Relaxed point defects in Ba5W2O11 (Immm)

Each is one defect in a periodic cell, named by the atoms that it adds and removes. Nearby atoms may have rearranged, and its site needn't be the most stable one. Unless it was free, the lattice is the bulk crystal's, which may come from another functional.

One interstitial H atom (Ba20HO44W8, charge +1), loosely relaxed in r2SCAN+rVV10:
73
Lattice="0 -5.8089 8.0985 0 5.8089 8.0985 -12.3633 0 0" pbc="T T T"
O -1.552 -0.094 1.85
O -10.848 0.179 1.918
Ba -4.341 -0.12 2.005
Ba -8.003 0.085 2.053
O -3.354 -1.65 4.049
O -6.151 -1.589 4.045
O -9.014 -1.442 4.048
W -7.774 -2.836 4.053
O -0.012 -2.848 4.058
Ba -0.072 -0.112 4.053
O -3.345 1.381 4.056
O -6.233 1.569 4.061
O -9.008 1.664 4.059
W -4.581 2.77 4.051
O -7.746 -2.812 5.948
O -4.648 -2.995 5.95
O -4.61 2.756 5.954
O -7.723 3.036 5.954
Ba -1.887 -2.987 6.069
Ba -10.503 -2.789 6.113
Ba -4.349 -0.12 6.099
Ba -8.013 0.083 6.056
Ba -10.464 3.048 6.112
O -10.851 0.151 6.188
Ba -1.912 2.697 6.22
O -1.557 -0.105 6.255
O -2.815 -4.597 7.989
O -0.06 -4.499 8.035
W -1.535 5.659 8.038
W -10.795 -5.689 8.129
O -9.537 -4.318 8.117
Ba -6.192 -2.919 8.104
O -2.819 -1.504 8.121
O -12.288 -1.341 8.089
O -9.528 -1.248 8.065
O -6.178 -0.009 8.106
W -10.803 0.116 8.077
O -0.066 1.311 8.147
O -9.549 1.49 8.081
Ba -6.187 2.892 8.103
O -2.815 4.303 8.099
O -12.278 4.468 8.136
O -6.173 5.799 8.101
W -1.544 -0.144 8.168
O -2.829 1.214 8.203
O -9.524 4.562 8.153
Ba -1.905 -3.109 9.987
O -1.482 -0.206 10.049
O -10.778 0.094 9.979
Ba -10.461 -2.764 10.098
Ba -8.011 0.098 10.118
Ba -1.883 2.811 10.141
Ba -10.507 3.017 10.095
O -4.613 -3.069 10.249
Ba -4.342 -0.121 10.162
O -7.723 -2.785 10.255
O -4.646 2.795 10.258
O -7.748 2.979 10.256
O -0.07 -2.796 12.143
O -3.272 -1.72 12.145
O -6.068 -1.603 12.148
W -7.71 -2.81 12.154
H -0.827 -2.183 12.172
O -8.966 -1.423 12.151
Ba -12.187 0.275 12.154
O -3.392 1.433 12.158
O -9.073 1.64 12.158
O -6.264 1.569 12.159
W -4.655 2.82 12.154
Ba -4.337 -0.123 14.144
Ba -8.005 0.098 14.185
O -1.475 -0.251 14.256
O -10.77 0.079 14.325

One interstitial H atom (Ba20HO44W8, charge -1), loosely relaxed in r2SCAN+rVV10:
73
Lattice="0 -5.8089 8.0985 0 5.8089 8.0985 -12.3633 0 0" pbc="T T T"
O -10.847 -0.035 1.869
O -1.516 -0.034 1.869
Ba -8.087 0.035 2.004
Ba -4.277 0.034 2.003
W -7.765 -2.859 4.063
W -4.593 -2.858 4.062
O -0.001 -2.875 4.067
O -9.029 -1.498 4.065
O -3.329 -1.497 4.063
O -6.18 -1.45 4.059
Ba 0.001 0.008 4.062
H -6.182 0.101 4.063
O -6.183 1.137 4.063
O -9.039 1.549 4.064
O -3.327 1.549 4.064
W -7.564 2.876 4.065
W -4.804 2.877 4.064
O -0.006 2.917 4.065
O -4.747 2.786 5.95
O -7.734 -2.847 5.954
O -4.625 -2.846 5.953
O -7.619 2.786 5.951
Ba -10.445 2.886 5.995
Ba -1.924 2.886 5.999
Ba -10.521 -2.892 6.117
Ba -1.84 -2.891 6.121
Ba -8.086 0.035 6.124
Ba -4.28 0.034 6.127
O -10.849 -0.037 6.259
O -1.516 -0.037 6.259
O 0.001 -4.492 8.035
O -9.552 -4.437 8.107
O -2.811 -4.437 8.108
Ba -6.179 -2.894 8.09
O -9.553 1.37 8.118
O -2.811 1.37 8.119
Ba -6.18 2.923 8.136
O -9.535 4.438 8.063
O -2.827 4.438 8.064
O 0 4.482 8.052
O -6.183 5.781 8.072
O -9.536 -1.371 8.162
O -2.829 -1.371 8.163
O -0.001 -1.328 8.178
W -10.808 -0.006 8.158
O -6.188 -0.027 8.157
W -1.558 -0.007 8.159
O -0.001 1.316 8.192
O -10.785 0.011 10.055
O -1.579 0.012 10.056
Ba -10.525 2.916 10.109
Ba -1.836 2.917 10.105
Ba -10.445 -2.921 10.232
Ba -1.924 -2.92 10.228
Ba -8.014 -0.029 10.201
Ba -4.353 -0.026 10.197
O -7.62 -3.02 10.276
O -4.746 -3.023 10.277
O -7.74 2.961 10.27
O -4.621 2.96 10.27
O -8.932 -1.558 12.165
O -3.436 -1.558 12.163
O -6.183 -1.353 12.162
Ba 0.001 0.01 12.161
O -9.016 1.586 12.163
O -3.343 1.586 12.163
O -6.179 1.674 12.158
Ba -8.01 -0.025 14.128
Ba -4.353 -0.024 14.13
O -10.786 0.011 14.271
O -1.577 0.012 14.27
W -10.806 -0.005 16.167
W -1.557 -0.005 16.167

One interstitial H atom (Ba20HO44W8, atomic moments summing to 0.9 μB), loosely relaxed in r2SCAN+rVV10:
73
Lattice="0 -5.8089 8.0985 0 5.8089 8.0985 -12.3633 0 0" pbc="T T T"
O -1.558 -0.013 1.852
O -10.833 0.125 1.911
Ba -4.336 -0.076 2.021
Ba -8.011 0.047 2.067
O -6.169 -1.59 4.049
Ba -0.058 -0.112 4.035
W -7.767 -2.873 4.054
O -0.007 -2.852 4.057
O -3.349 -1.601 4.063
O -9.007 -1.482 4.064
O -3.351 1.423 4.073
O -9.008 1.615 4.075
O -6.208 1.57 4.058
W -4.584 2.808 4.052
O -4.644 -2.96 5.951
O -7.739 -2.881 5.95
O -4.617 2.829 5.956
O -7.725 2.994 5.956
Ba -1.88 -2.897 6.099
Ba -10.493 -2.813 6.135
Ba -8.051 0.044 6.118
Ba -10.466 2.946 6.149
Ba -4.308 -0.078 6.156
O -10.905 0.098 6.197
Ba -1.917 2.746 6.245
O -1.488 -0.035 6.252
O -2.83 -4.538 7.986
O -0.037 -4.502 8.025
W -1.543 5.726 8.046
W -10.794 -5.753 8.12
O -9.535 -4.378 8.099
Ba -6.189 -2.908 8.102
O -12.305 -1.5 8.079
O -2.831 -1.413 8.104
O -9.509 -1.281 8.072
W -10.911 0.038 8.088
O -6.178 -0.014 8.109
O -9.54 1.4 8.095
Ba -6.188 2.896 8.106
O -2.826 4.366 8.115
O -12.309 4.474 8.148
O -6.174 5.793 8.097
W -1.438 -0.064 8.159
O -2.847 1.254 8.198
O -0.049 1.471 8.163
O -9.513 4.508 8.151
Ba -1.913 -2.999 9.945
O -1.435 -0.159 10.043
O -10.851 0.021 9.987
Ba -10.46 -2.803 10.066
Ba -4.305 -0.076 10.108
Ba -8.054 0.057 10.065
Ba -1.88 2.84 10.117
Ba -10.503 2.934 10.066
O -4.616 -3.03 10.247
O -7.726 -2.865 10.252
O -7.743 2.945 10.257
O -4.645 2.867 10.258
O -3.283 -1.67 12.131
O -6.104 -1.603 12.146
O -8.968 -1.466 12.135
O -3.381 1.477 12.144
O -9.062 1.595 12.144
W -7.717 -2.848 12.153
O -0.055 -2.848 12.153
H -0.795 -2.217 12.157
Ba -12.221 0.285 12.172
O -6.23 1.573 12.159
W -4.643 2.861 12.154
Ba -4.333 -0.077 14.127
Ba -8.015 0.056 14.169
O -1.494 -0.2 14.263
O -10.776 0.003 14.321
